Relaxed structures from a DFT study of interstitial Ta in TaSi2 (P6222)

They can include metastable forms and reference structures, such as a clean host or a free molecule. Learned potentials proposed many of the starting structures, and made any amorphous part.

A periodic cell (Si108Ta55), relaxed in r2SCAN:
163
Lattice="0 0 -13.1139 -7.1649 -12.41 0 -14.3298 0 0" pbc="T T T"
Si -15.576 -11.76 -12.014
Si -10.803 -11.752 -12.024
Si -20.352 -11.73 -12.005
Ta -13.136 -10.362 -12.008
Ta -17.906 -10.337 -12.014
Ta -8.354 -10.338 -12.023
Si -15.469 -8.947 -12
Si -10.685 -8.929 -12.029
Si -5.905 -8.924 -12.02
Si -13.198 -7.66 -11.972
Si -17.968 -7.617 -12.017
Si -8.416 -7.621 -12.026
Ta -15.521 -6.209 -12.004
Ta -10.743 -6.209 -12.013
Ta -5.966 -6.209 -12.026
Si -13.069 -4.782 -11.964
Si -8.29 -4.803 -12.024
Si -3.515 -4.792 -12.02
Si -15.582 -3.478 -12.009
Si -10.805 -3.494 -12.022
Si -6.019 -3.49 -12.026
Ta -13.13 -2.053 -12.018
Ta -8.356 -2.074 -12.029
Ta -3.571 -2.067 -12.023
Si -5.902 -0.664 -12.022
Si -10.685 -0.642 -12.005
Si -1.131 -0.649 -12.021
Si -9.543 -6.965 -9.854
Si -11.948 -5.457 -9.873
Ta -9.534 -4.125 -9.854
Si -11.931 -2.82 -9.862
Si -7.134 -2.809 -9.86
Si -9.529 -1.295 -9.854
Ta -19.097 -12.402 -9.833
Ta -14.314 -12.408 -9.837
Si -16.709 -11.094 -9.832
Si -11.93 -11.104 -9.836
Si -7.16 -11.094 -9.841
Si -19.099 -9.575 -9.836
Si -14.32 -9.592 -9.824
Si -9.546 -9.585 -9.849
Ta -16.715 -8.279 -9.828
Ta -11.932 -8.286 -9.835
Ta -7.156 -8.269 -9.843
Si -14.336 -6.974 -9.834
Si -4.767 -6.959 -9.838
Si -16.717 -5.45 -9.834
Si -7.149 -5.445 -9.848
Ta -14.329 -4.129 -9.823
Ta -4.766 -4.134 -9.839
Si -2.385 -2.823 -9.838
Si -14.326 -1.303 -9.842
Si -4.763 -1.308 -9.841
Ta -2.38 -0.001 -9.84
Si -10.838 -4.823 -7.776
Si -13.065 -11.749 -7.651
Si -8.293 -11.748 -7.669
Ta -20.293 -10.336 -7.66
Ta -10.733 -10.349 -7.664
Si -8.397 -8.934 -7.67
Si -10.666 -7.641 -7.691
Si -5.899 -7.616 -7.657
Ta -17.9 -6.207 -7.65
Ta -13.11 -6.229 -7.699
Ta -8.342 -6.205 -7.675
Si -15.6 -4.799 -7.664
Si -5.999 -4.803 -7.656
Si -8.222 -3.472 -7.71
Si -3.514 -3.482 -7.653
Si -13.059 -3.447 -7.677
Ta -15.511 -2.072 -7.657
Ta -5.95 -2.069 -7.658
Ta -10.744 -2.021 -7.718
Si -3.631 -0.657 -7.656
Si -13.191 -0.642 -7.662
Si -8.411 -0.636 -7.662
Si -17.842 -11.737 -7.649
Ta -15.514 -10.338 -7.648
Si -17.963 -8.927 -7.65
Si -13.182 -8.934 -7.646
Si -15.447 -7.627 -7.649
Si -10.182 -3.564 -5.858
Ta -10.674 -6.173 -5.583
Si -13.376 -4.879 -5.615
Si -10.784 -11.756 -5.481
Si -20.349 -11.74 -5.479
Si -15.572 -11.741 -5.464
Ta -17.9 -10.337 -5.463
Ta -13.12 -10.334 -5.457
Ta -8.339 -10.342 -5.482
Si -15.458 -8.936 -5.464
Si -10.643 -8.948 -5.503
Si -5.899 -8.928 -5.471
Si -17.956 -7.623 -5.464
Si -8.389 -7.627 -5.495
Ta -15.555 -6.232 -5.47
Ta -5.936 -6.211 -5.465
Si -3.52 -4.798 -5.463
Si -15.607 -3.473 -5.466
Si -5.977 -3.477 -5.471
Ta -3.573 -2.068 -5.47
Ta -13.16 -2.046 -5.48
Ta -8.267 -2.029 -5.476
Si -10.687 -0.663 -5.471
Si -5.886 -0.653 -5.467
Si -1.155 -0.638 -5.496
Si -13.134 -7.578 -5.439
Si -8.168 -4.842 -5.444
Si -11.787 -3.892 -4.394
Ta -9.559 -12.407 -3.279
Ta -19.109 -12.324 -3.275
Si -11.944 -11.185 -3.279
Si -16.709 -11.102 -3.276
Si -7.171 -11.064 -3.28
Si -19.104 -9.568 -3.277
Si -14.362 -9.625 -3.272
Si -9.508 -9.61 -3.282
Ta -11.934 -8.53 -3.274
Ta -16.71 -8.282 -3.272
Ta -7.162 -8.265 -3.282
Si -9.529 -6.984 -3.319
Si -4.761 -6.96 -3.275
Si -7.139 -5.468 -3.257
Si -16.698 -5.444 -3.267
Ta -14.331 -4.09 -3.263
Ta -9.515 -4.141 -3.276
Ta -4.764 -4.146 -3.275
Si -7.152 -2.831 -3.269
Si -2.394 -2.827 -3.269
Si -9.558 -1.326 -3.281
Si -4.77 -1.338 -3.276
Si -14.424 -1.227 -3.307
Ta -7.165 -0.015 -3.279
Si -14.366 -6.999 -3.222
Ta -11.969 -5.962 -3.225
Si -12.325 -2.349 -2.921
Si -17.842 -11.752 -1.081
Si -13.088 -11.769 -1.081
Si -8.316 -11.738 -1.094
Ta -15.539 -10.35 -1.079
Ta -10.75 -10.338 -1.103
Ta -5.974 -10.332 -1.093
Si -13.229 -8.965 -1.053
Si -17.973 -8.931 -1.087
Si -8.42 -8.924 -1.093
Si -15.497 -7.638 -1.06
Si -10.737 -7.579 -1.108
Si -5.907 -7.618 -1.093
Ta -17.908 -6.204 -1.091
Ta -8.348 -6.215 -1.091
Si -15.589 -4.789 -1.077
Si -10.802 -4.806 -1.105
Si -6.019 -4.793 -1.089
Si -8.292 -3.494 -1.088
Si -3.523 -3.481 -1.086
Ta -5.961 -2.075 -1.089
Ta -1.199 -2.06 -1.083
Si -8.408 -0.652 -1.093
Si -3.641 -0.662 -1.094
Si -13.095 -3.55 -1.018
Ta -10.72 -2.051 -1.04
Si -13.218 -0.598 -1.05
Ta -13.223 -6.223 -0.941

A periodic cell (Si108Ta55), relaxed in r2SCAN:
163
Lattice="0 0 -13.1139 -7.1649 -12.41 0 -14.3298 0 0" pbc="T T T"
Si -20.355 -11.755 -12.037
Si -10.802 -11.76 -12.018
Si -15.577 -11.732 -11.983
Ta -17.904 -10.339 -12.016
Ta -13.134 -10.341 -12.006
Ta -8.354 -10.338 -12.026
Si -10.694 -8.963 -11.982
Si -15.464 -8.92 -12.009
Si -5.907 -8.93 -12.027
Si -17.97 -7.619 -12.014
Si -13.19 -7.61 -12.008
Si -8.413 -7.612 -12.026
Ta -15.522 -6.209 -12.011
Ta -10.748 -6.2 -12.022
Ta -5.971 -6.206 -12.018
Si -13.074 -4.778 -12.041
Si -8.291 -4.796 -12.015
Si -3.53 -4.795 -12.012
Si -15.596 -3.477 -12.014
Si -6.03 -3.48 -12.01
Si -10.811 -3.433 -12.003
Ta -13.131 -2.062 -12.03
Ta -8.359 -2.066 -12.002
Ta -3.589 -2.069 -12.015
Si -10.685 -0.659 -12.03
Si -5.905 -0.652 -12.005
Si -1.129 -0.655 -12.024
Si -16.713 -11.093 -9.833
Si -11.939 -11.105 -9.83
Si -7.159 -11.108 -9.848
Si -19.104 -9.578 -9.843
Si -14.324 -9.576 -9.825
Si -9.548 -9.591 -9.84
Ta -16.714 -8.266 -9.832
Ta -11.941 -8.271 -9.826
Ta -7.162 -8.274 -9.848
Si -14.326 -6.958 -9.827
Si -9.555 -6.967 -9.847
Si -4.774 -6.962 -9.841
Si -16.72 -5.447 -9.836
Si -11.953 -5.444 -9.847
Si -7.164 -5.445 -9.841
Ta -14.325 -4.137 -9.836
Ta -9.557 -4.137 -9.836
Ta -4.777 -4.137 -9.836
Si -11.953 -2.829 -9.826
Si -7.165 -2.829 -9.832
Si -2.39 -2.826 -9.836
Si -14.326 -1.316 -9.846
Si -9.555 -1.306 -9.826
Si -4.774 -1.311 -9.832
Ta -11.941 -0.003 -9.847
Ta -7.162 0 -9.825
Ta -2.385 -0.008 -9.841
Si -8.299 -11.763 -7.664
Si -17.859 -11.72 -7.691
Ta -20.299 -10.343 -7.667
Ta -10.739 -10.345 -7.657
Si -8.412 -8.951 -7.69
Si -17.967 -8.924 -7.655
Si -5.905 -7.622 -7.668
Ta -8.359 -6.208 -7.671
Ta -3.589 -6.204 -7.658
Si -15.596 -4.796 -7.659
Si -10.811 -4.84 -7.67
Si -6.03 -4.794 -7.663
Si -8.291 -3.478 -7.658
Si -3.53 -3.479 -7.661
Ta -10.748 -2.073 -7.651
Ta -5.971 -2.068 -7.655
Ta -1.192 -2.064 -7.661
Si -13.191 -0.664 -7.665
Si -3.64 -0.655 -7.659
Si -13.072 -11.754 -7.646
Ta -15.519 -10.345 -7.647
Si -13.19 -8.929 -7.636
Si -15.459 -7.619 -7.649
Si -10.685 -7.615 -7.643
Ta -13.131 -6.212 -7.643
Si -13.074 -3.496 -7.632
Si -8.413 -0.661 -7.647
Si -8.346 -7.666 -5.557
Si -20.382 -11.753 -5.489
Si -10.792 -11.764 -5.479
Si -15.555 -11.746 -5.461
Ta -13.13 -10.35 -5.462
Ta -17.894 -10.336 -5.469
Ta -8.35 -10.346 -5.495
Si -15.453 -8.924 -5.466
Si -10.668 -8.946 -5.478
Si -5.89 -8.933 -5.49
Si -17.961 -7.614 -5.47
Ta -15.553 -6.209 -5.464
Ta -5.943 -6.21 -5.487
Si -13.222 -4.816 -5.453
Si -8.254 -4.813 -5.494
Si -3.548 -4.792 -5.475
Si -10.691 -3.575 -5.543
Si -15.634 -3.472 -5.507
Si -6.014 -3.478 -5.479
Ta -13.15 -2.069 -5.467
Ta -8.371 -2.078 -5.45
Ta -3.606 -2.063 -5.483
Si -5.904 -0.658 -5.469
Si -1.137 -0.657 -5.466
Si -10.663 -0.56 -5.55
Si -13.177 -7.619 -5.439
Ta -10.728 -6.217 -5.418
Si -11.269 -2.028 -3.694
Si -9.25 -7.065 -3.423
Ta -14.284 -12.366 -3.274
Ta -19.118 -12.195 -3.279
Si -11.908 -11.146 -3.28
Si -7.186 -11.086 -3.286
Si -16.681 -11.034 -3.274
Si -14.351 -9.598 -3.273
Si -9.516 -9.649 -3.285
Si -19.072 -9.538 -3.279
Ta -11.953 -8.488 -3.28
Ta -16.709 -8.261 -3.279
Ta -7.119 -8.317 -3.285
Si -4.77 -6.955 -3.282
Si -14.303 -6.948 -3.288
Si -16.785 -5.479 -3.278
Si -7.095 -5.455 -3.281
Ta -14.584 -4.137 -3.28
Ta -12.038 -4.137 -3.28
Ta -9.376 -4.137 -3.28
Ta -4.782 -4.137 -3.28
Si -7.095 -2.819 -3.278
Si -2.456 -2.794 -3.281
Si -14.303 -1.325 -3.271
Si -4.77 -1.318 -3.277
Ta -2.38 -0.013 -3.28
Si -9.251 -1.208 -3.137
Si -11.267 -6.245 -2.865
Si -13.055 -11.751 -1.069
Si -8.288 -11.76 -1.093
Si -17.833 -11.737 -1.081
Ta -15.514 -10.338 -1.064
Ta -10.729 -10.347 -1.09
Ta -5.965 -10.334 -1.097
Si -17.957 -8.919 -1.08
Si -13.217 -8.93 -1.07
Si -8.39 -8.938 -1.098
Si -15.466 -7.617 -1.093
Si -5.904 -7.615 -1.09
Ta -13.15 -6.205 -1.093
Ta -8.371 -6.196 -1.109
Ta -3.606 -6.211 -1.076
Si -15.634 -4.802 -1.052
Si -6.014 -4.795 -1.08
Si -13.222 -3.458 -1.107
Si -8.254 -3.461 -1.065
Si -3.548 -3.482 -1.084
Ta -10.728 -2.056 -1.141
Ta -5.943 -2.064 -1.072
Ta -1.223 -2.065 -1.095
Si -13.177 -0.654 -1.12
Si -3.631 -0.659 -1.089
Si -10.663 -7.714 -1.009
Si -10.691 -4.699 -1.016
Si -8.346 -0.608 -1.003

A periodic cell (Si108Ta55), relaxed in r2SCAN:
163
Lattice="0 0 -13.1139 -7.1649 -12.41 0 -14.3298 0 0" pbc="T T T"
Si -15.591 -11.757 -12.013
Si -10.824 -11.757 -12.03
Si -20.357 -11.717 -11.992
Ta -17.916 -10.337 -12.017
Ta -13.154 -10.345 -12.016
Ta -8.37 -10.341 -12.029
Si -10.713 -8.966 -11.992
Si -15.479 -8.925 -12.013
Si -5.916 -8.925 -12.03
Si -17.979 -7.618 -12.018
Si -13.205 -7.617 -12.014
Si -8.429 -7.617 -12.024
Ta -15.532 -6.208 -12.014
Ta -10.761 -6.205 -12.021
Ta -5.98 -6.205 -12.021
Si -13.079 -4.822 -11.987
Si -8.301 -4.793 -12.011
Si -3.537 -4.794 -12.014
Si -15.604 -3.48 -12.011
Si -6.039 -3.478 -12.014
Si -10.826 -3.449 -11.987
Ta -13.145 -2.067 -12.021
Ta -8.374 -2.064 -12.014
Ta -3.596 -2.067 -12.021
Si -10.7 -0.655 -12.014
Si -5.927 -0.654 -12.018
Si -1.147 -0.655 -12.024
Ta -7.172 -8.272 -9.852
Ta -2.403 0 -9.852
Si -16.731 -11.102 -9.832
Si -11.959 -11.104 -9.839
Si -7.176 -11.098 -9.847
Si -19.111 -9.578 -9.839
Si -14.339 -9.58 -9.832
Si -9.564 -9.585 -9.847
Ta -16.725 -8.266 -9.836
Ta -11.953 -8.27 -9.829
Si -14.338 -6.959 -9.826
Si -9.568 -6.963 -9.845
Si -4.784 -6.962 -9.842
Si -16.728 -5.445 -9.838
Si -11.942 -5.443 -9.813
Si -7.172 -5.445 -9.843
Ta -14.336 -4.134 -9.825
Ta -9.569 -4.138 -9.825
Ta -4.788 -4.136 -9.841
Si -11.963 -2.828 -9.813
Si -7.178 -2.827 -9.838
Si -2.404 -2.827 -9.842
Si -14.338 -1.309 -9.845
Si -9.568 -1.312 -9.826
Si -4.792 -1.31 -9.842
Ta -11.952 -0.002 -9.829
Ta -7.18 -0.006 -9.836
Si -13.095 -11.754 -7.658
Si -8.311 -11.74 -7.696
Ta -15.535 -10.341 -7.651
Ta -10.759 -10.339 -7.667
Ta -5.981 -10.344 -7.667
Si -17.975 -8.928 -7.658
Si -8.429 -8.943 -7.696
Si -5.913 -7.621 -7.673
Ta -8.366 -6.209 -7.674
Ta -3.598 -6.205 -7.662
Si -15.606 -4.797 -7.657
Si -6.037 -4.793 -7.665
Si -8.299 -3.475 -7.657
Si -3.539 -3.479 -7.665
Ta -5.978 -2.067 -7.661
Ta -1.209 -2.063 -7.674
Si -3.662 -0.651 -7.672
Si -17.862 -11.758 -7.645
Si -13.208 -8.924 -7.645
Si -15.473 -7.614 -7.647
Si -10.7 -7.604 -7.647
Ta -13.146 -6.204 -7.639
Si -10.818 -4.789 -7.608
Si -13.087 -3.483 -7.608
Ta -10.759 -2.068 -7.639
Si -13.205 -0.668 -7.647
Si -8.432 -0.658 -7.647
Si -8.359 -7.668 -5.561
Si -1.216 -0.605 -5.56
Si -15.598 -11.759 -5.47
Si -10.842 -11.754 -5.494
Si -20.383 -11.747 -5.488
Ta -13.164 -10.353 -5.476
Ta -17.906 -10.329 -5.476
Ta -8.37 -10.341 -5.506
Si -15.472 -8.923 -5.47
Si -10.687 -8.935 -5.488
Si -5.899 -8.928 -5.494
Si -17.968 -7.614 -5.475
Ta -15.552 -6.197 -5.457
Ta -5.947 -6.21 -5.492
Si -8.265 -4.807 -5.513
Si -3.555 -4.79 -5.479
Si -15.64 -3.465 -5.512
Si -6.021 -3.481 -5.479
Ta -8.353 -2.075 -5.457
Ta -3.629 -2.062 -5.492
Si -5.937 -0.658 -5.475
Si -13.191 -7.623 -5.444
Ta -10.725 -6.22 -5.43
Si -13.196 -4.816 -5.442
Si -10.709 -3.457 -5.442
Ta -13.18 -2.052 -5.431
Si -10.714 -0.649 -5.444
Si -9.23 -7.019 -3.429
Si -14.673 -1.252 -3.427
Ta -9.61 -12.37 -3.291
Ta -19.093 -12.179 -3.288
Si -11.984 -11.151 -3.282
Si -16.694 -11.07 -3.282
Si -7.202 -11.052 -3.296
Si -14.377 -9.612 -3.282
Si -9.538 -9.63 -3.296
Si -19.086 -9.531 -3.282
Ta -11.978 -8.503 -3.288
Ta -16.72 -8.263 -3.282
Ta -7.13 -8.312 -3.291
Si -14.312 -6.958 -3.29
Si -4.772 -6.953 -3.288
Si -16.779 -5.468 -3.278
Si -7.085 -5.461 -3.279
Ta -9.348 -4.189 -3.279
Ta -14.557 -4.083 -3.279
Ta -11.953 -4.137 -3.296
Ta -4.788 -4.136 -3.279
Si -7.126 -2.804 -3.278
Si -2.49 -2.811 -3.279
Si -9.592 -1.314 -3.29
Si -4.804 -1.319 -3.288
Ta -7.185 -0.009 -3.282
Si -11.286 -6.274 -2.882
Si -12.614 -1.999 -2.885
Si -13.107 -11.761 -1.083
Si -17.834 -11.742 -1.079
Si -8.333 -11.746 -1.102
Ta -15.535 -10.341 -1.073
Ta -10.766 -10.341 -1.104
Ta -5.975 -10.341 -1.104
Si -17.964 -8.921 -1.083
Si -13.237 -8.94 -1.079
Si -8.408 -8.936 -1.103
Si -15.476 -7.617 -1.095
Si -5.911 -7.615 -1.095
Ta -13.151 -6.2 -1.107
Ta -8.364 -6.206 -1.094
Ta -3.61 -6.208 -1.08
Si -15.646 -4.804 -1.07
Si -6.019 -4.795 -1.082
Si -8.259 -3.468 -1.07
Si -3.556 -3.477 -1.082
Ta -10.754 -2.073 -1.107
Ta -5.965 -2.064 -1.08
Ta -1.212 -2.066 -1.094
Si -8.429 -0.655 -1.095
Si -3.665 -0.657 -1.095
Si -10.672 -7.71 -1.017
Si -10.662 -4.71 -1.019
Si -13.244 -3.562 -1.02
Si -13.234 -0.563 -1.018

A periodic cell (Si108Ta55), relaxed in r2SCAN:
163
Lattice="0 0 -13.1139 -7.1649 -12.41 0 -14.3298 0 0" pbc="T T T"
Si -15.57 -11.763 -12.008
Si -10.796 -11.754 -12.026
Si -20.339 -11.72 -11.981
Ta -17.9 -10.343 -12.005
Ta -13.13 -10.345 -12.015
Ta -8.349 -10.345 -12.025
Si -15.457 -8.951 -11.982
Si -10.678 -8.929 -12.035
Si -5.901 -8.924 -12.017
Si -17.964 -7.622 -12.003
Si -13.183 -7.615 -12.029
Si -8.41 -7.619 -12.023
Ta -15.51 -6.208 -12.001
Ta -10.737 -6.212 -12.029
Ta -5.95 -6.204 -12.014
Si -13.057 -4.841 -12.002
Si -8.272 -4.796 -12.013
Si -3.509 -4.794 -12.009
Si -15.578 -3.478 -12.014
Si -10.794 -3.496 -12.041
Si -6.009 -3.479 -12.01
Ta -13.12 -2.073 -12.021
Ta -8.347 -2.064 -12.01
Ta -3.568 -2.068 -12.017
Si -10.678 -0.664 -12.007
Si -5.899 -0.655 -12.013
Si -1.125 -0.661 -12.025
Si -16.71 -11.108 -9.824
Si -11.929 -11.105 -9.841
Si -7.156 -11.093 -9.839
Si -19.094 -9.578 -9.829
Si -14.321 -9.591 -9.832
Si -9.545 -9.576 -9.847
Ta -16.707 -8.274 -9.824
Ta -11.927 -8.271 -9.846
Ta -7.154 -8.266 -9.84
Si -14.314 -6.967 -9.825
Si -9.543 -6.958 -9.845
Si -4.765 -6.962 -9.831
Si -16.704 -5.445 -9.831
Si -11.916 -5.444 -9.825
Si -7.148 -5.447 -9.835
Ta -14.311 -4.137 -9.835
Ta -9.543 -4.137 -9.835
Ta -4.761 -4.137 -9.835
Si -11.916 -2.829 -9.845
Si -7.148 -2.826 -9.835
Si -2.374 -2.829 -9.84
Si -14.314 -1.306 -9.845
Si -9.543 -1.316 -9.826
Si -4.764 -1.311 -9.839
Ta -11.928 -0.003 -9.825
Ta -7.154 -0.008 -9.831
Ta -2.377 0 -9.847
Si -13.066 -11.76 -7.654
Si -8.292 -11.732 -7.689
Ta -20.295 -10.339 -7.656
Ta -10.735 -10.341 -7.665
Si -13.174 -8.963 -7.69
Si -8.405 -8.92 -7.663
Si -10.678 -7.61 -7.664
Si -5.899 -7.619 -7.658
Ta -17.898 -6.206 -7.654
Ta -8.347 -6.209 -7.66
Si -15.578 -4.796 -7.657
Si -6.009 -4.795 -7.66
Si -8.272 -3.477 -7.658
Si -3.509 -3.48 -7.661
Si -13.058 -3.433 -7.669
Ta -15.51 -2.066 -7.67
Ta -5.95 -2.069 -7.657
Si -3.634 -0.652 -7.668
Si -17.843 -11.755 -7.635
Ta -15.515 -10.338 -7.646
Si -17.961 -8.93 -7.645
Si -15.456 -7.612 -7.645
Ta -13.121 -6.2 -7.65
Si -10.794 -4.777 -7.63
Ta -10.737 -2.062 -7.642
Si -13.183 -0.659 -7.641
Si -8.41 -0.655 -7.647
Si -1.193 -0.607 -5.556
Si -15.581 -11.76 -5.465
Si -10.814 -11.751 -5.489
Si -20.365 -11.737 -5.477
Ta -17.904 -10.334 -5.461
Ta -13.139 -10.347 -5.468
Ta -8.354 -10.338 -5.494
Si -15.479 -8.938 -5.46
Si -10.651 -8.93 -5.488
Si -5.912 -8.919 -5.478
Si -13.206 -7.714 -5.549
Si -17.965 -7.615 -5.468
Si -8.402 -7.617 -5.465
Ta -10.719 -6.205 -5.466
Ta -5.933 -6.211 -5.482
Si -8.235 -4.802 -5.506
Si -3.525 -4.795 -5.478
Si -13.178 -4.699 -5.542
Si -15.615 -3.461 -5.493
Si -10.647 -3.458 -5.451
Si -5.991 -3.481 -5.473
Ta -8.316 -2.065 -5.463
Ta -3.596 -2.064 -5.486
Si -5.908 -0.659 -5.469
Ta -15.498 -6.196 -5.449
Ta -13.141 -2.056 -5.417
Si -10.692 -0.654 -5.438
Si -12.601 -6.245 -3.693
Si -14.619 -1.208 -3.422
Ta -9.585 -12.366 -3.284
Ta -19.081 -12.196 -3.279
Si -16.683 -11.086 -3.272
Si -11.961 -11.145 -3.278
Si -7.188 -11.034 -3.284
Si -14.353 -9.649 -3.272
Si -9.518 -9.597 -3.285
Si -19.126 -9.538 -3.279
Ta -11.916 -8.488 -3.277
Ta -16.75 -8.317 -3.273
Ta -7.159 -8.261 -3.279
Si -4.769 -6.955 -3.276
Si -9.566 -6.948 -3.269
Si -16.774 -5.455 -3.277
Si -7.083 -5.479 -3.28
Ta -14.493 -4.137 -3.278
Ta -11.831 -4.136 -3.278
Ta -9.284 -4.137 -3.278
Ta -4.757 -4.137 -3.278
Si -7.083 -2.794 -3.277
Si -2.444 -2.819 -3.28
Si -9.566 -1.325 -3.287
Si -4.769 -1.318 -3.281
Ta -7.159 -0.013 -3.278
Si -14.618 -7.066 -3.136
Si -12.604 -2.028 -2.862
Si -17.816 -11.753 -1.069
Si -13.077 -11.764 -1.079
Si -8.314 -11.746 -1.097
Ta -15.519 -10.346 -1.063
Ta -10.739 -10.35 -1.096
Ta -5.974 -10.336 -1.089
Si -17.979 -8.933 -1.068
Si -13.2 -8.946 -1.08
Si -8.416 -8.924 -1.092
Si -10.692 -7.619 -1.119
Si -5.908 -7.614 -1.088
Ta -13.141 -6.217 -1.14
Ta -8.316 -6.209 -1.094
Ta -3.596 -6.21 -1.071
Si -15.615 -4.813 -1.064
Si -10.647 -4.816 -1.105
Si -5.991 -4.792 -1.083
Si -8.235 -3.471 -1.051
Si -3.525 -3.478 -1.078
Ta -15.497 -2.078 -1.108
Ta -10.719 -2.069 -1.092
Ta -5.933 -2.063 -1.075
Si -8.402 -0.657 -1.092
Si -3.635 -0.658 -1.089
Si -15.522 -7.666 -1.001
Si -13.178 -3.575 -1.014
Si -13.205 -0.559 -1.007
